Relaxed surfaces of AgBiOSe (P4/nmm)

Miller indices refer to the conventional cell with roughly a = 4.0 Å, c = 9.6 Å. A slab's termination, or an adsorbate's site, needn't be the most stable one. Unless it was free, the lattice is the bulk crystal's, which may come from another functional.

A (102) slab (8 Ag, 8 Bi, 8 O and 8 Se atoms), relaxed in r2SCAN:
32
Lattice="3.992 0 0 0 12.4673 0 0 0 25.1912" pbc="T T F"
Se 0.998 7.835 7.388
O 0.998 4.325 7.506
Ag 0.998 10.589 7.517
Bi 0.998 2.219 8.144
Bi 2.994 5.263 8.249
Se 2.994 12.103 8.445
Ag 2.994 9.086 8.605
O 2.994 3.058 8.87
Ag 0.998 7.966 10.141
O 0.998 1.814 10.344
Se 0.998 5.282 10.637
Bi 0.998 12.024 10.947
Bi 2.994 2.654 11.297
Se 2.994 9.511 11.502
O 2.994 0.501 11.834
Ag 2.994 6.81 11.831
Ag 0.998 5.342 13.36
O 0.998 11.651 13.357
Se 0.998 2.641 13.689
Bi 0.998 9.498 13.894
Bi 2.994 0.128 14.245
Se 2.994 6.87 14.555
O 2.994 10.338 14.847
Ag 2.994 4.186 15.05
O 0.998 9.094 16.321
Ag 0.998 3.066 16.586
Se 0.998 0.049 16.747
Bi 0.998 6.889 16.942
Bi 2.994 9.933 17.047
Ag 2.994 1.563 17.674
O 2.994 7.827 17.685
Se 2.994 4.317 17.804

A (111) slab (16 Ag, 16 Bi, 16 O and 16 Se atoms), relaxed in r2SCAN with the first 24 atoms held:
64
Lattice="10.3742 0 0 -3.0723 10.8652 0 0 0 25.2904" pbc="T T F"
Se 5.135 4.385 10.745
Se 3.599 9.818 10.745
O 2.499 2.173 11.291
O 1.731 4.89 11.291
O 0.963 7.606 11.291
O 0.195 10.322 11.291
Se 9.469 2.678 11.838
Se 7.933 8.11 11.838
Bi 1.364 0.386 12.298
Bi -0.172 5.818 12.298
Ag 7.686 0.707 12.645
Ag 6.918 3.423 12.645
Ag 6.15 6.139 12.645
Ag 5.382 8.855 12.645
Bi 2.865 3.744 12.993
Bi 1.329 9.176 12.993
Se 5.135 1.452 13.453
Se 3.599 6.885 13.453
O 1.731 1.956 13.999
O 0.963 4.672 13.999
O 0.195 7.389 13.999
O -0.573 10.105 13.999
Se 7.933 5.177 14.545
Se 6.397 10.609 14.545
Se 5.2 7.256 7.612
Se 6.521 1.889 7.906
Ag 6.714 9.236 7.859
Ag 8.931 1.386 8.122
Bi 4.471 4.136 8.077
Ag 7.467 6.223 8.112
Bi 2.892 9.792 8.072
Se 0.754 0.304 8.675
O 3.304 2.482 8.713
O 2.592 5.061 8.692
O 1.8 7.97 8.724
O 1.018 10.503 8.715
Se -0.766 5.548 9.125
Bi 1.4 3.389 9.595
Bi -0.086 8.72 9.605
Ag 7.839 3.612 9.672
Ag 6.099 7.59 10.104
Bi 2.811 6.665 10.193
Bi 4.37 1.27 10.269
Ag 6.092 10.605 10.374
Ag 5.439 4.39 14.916
Bi -0.141 2.86 15.021
Bi -1.654 8.33 15.098
Ag 5.433 7.405 15.186
Ag 6.764 0.518 15.619
Bi 2.83 0.741 15.696
Bi 1.243 6.274 15.685
Se 1.923 9.447 16.166
O 0.926 1.648 16.577
Se 3.475 3.825 16.616
O 0.139 4.492 16.575
O -0.643 7.025 16.566
O -1.435 9.934 16.598
Ag 5.673 2.744 17.168
Bi 8.64 5.202 17.218
Ag 4.065 8.771 17.178
Bi 7.06 10.858 17.213
Se 8.083 2.24 17.385
Ag 4.817 5.758 17.432
Se 6.331 7.739 17.679

A (101) slab (6 Ag, 6 Bi, 6 O and 6 Se atoms), relaxed in r2SCAN:
24
Lattice="3.992 0 0 0 10.3742 0 0 0 24.6177" pbc="T T F"
Bi 0.998 2.728 7.465
O 2.994 3.835 7.75
Ag 0.998 9.16 7.831
Se 2.994 0.549 8.055
Se 0.998 6.629 8.68
O 0.998 3.237 9.528
Ag 2.994 8.331 9.583
Bi 2.994 4.541 9.785
Bi 0.998 1.296 11.06
Ag 0.998 7.559 11.342
O 2.994 2.455 11.416
Se 2.994 9.473 12.035
Se 0.998 5.131 12.583
O 0.998 1.775 13.202
Ag 2.994 7.044 13.275
Bi 2.994 2.933 13.558
Bi 0.998 10.063 14.833
Ag 0.998 6.273 15.035
O 2.994 0.993 15.09
Se 2.994 7.975 15.938
Se 0.998 3.681 16.563
Ag 2.994 5.444 16.786
O 0.998 0.395 16.868
Bi 2.994 1.502 17.153

A (100) slab (6 Ag, 6 Bi, 6 O and 6 Se atoms), relaxed in r2SCAN:
24
Lattice="3.992 0 0 0 9.5754 0 0 0 24.4401" pbc="T T F"
Se 2.994 7.372 7.057
O 0.998 4.566 7.3
Ag 0.998 9.115 7.279
Bi 2.994 3.456 7.467
Se 0.998 1.685 8.85
Bi 0.998 6.037 8.864
O 2.994 4.657 9.213
Ag 2.994 9.257 9.192
Ag 0.998 0.047 11.193
O 0.998 4.726 11.294
Se 2.994 7.658 11.299
Bi 2.994 3.581 11.36
Se 0.998 1.917 13.142
O 2.994 4.849 13.146
Bi 0.998 5.994 13.08
Ag 2.994 9.529 13.247
Ag 0.998 0.318 15.248
O 0.998 4.919 15.227
Bi 2.994 3.538 15.576
Se 2.994 7.89 15.591
Bi 0.998 6.12 16.973
O 2.994 5.009 17.141
Ag 2.994 0.46 17.161
Se 0.998 2.203 17.383
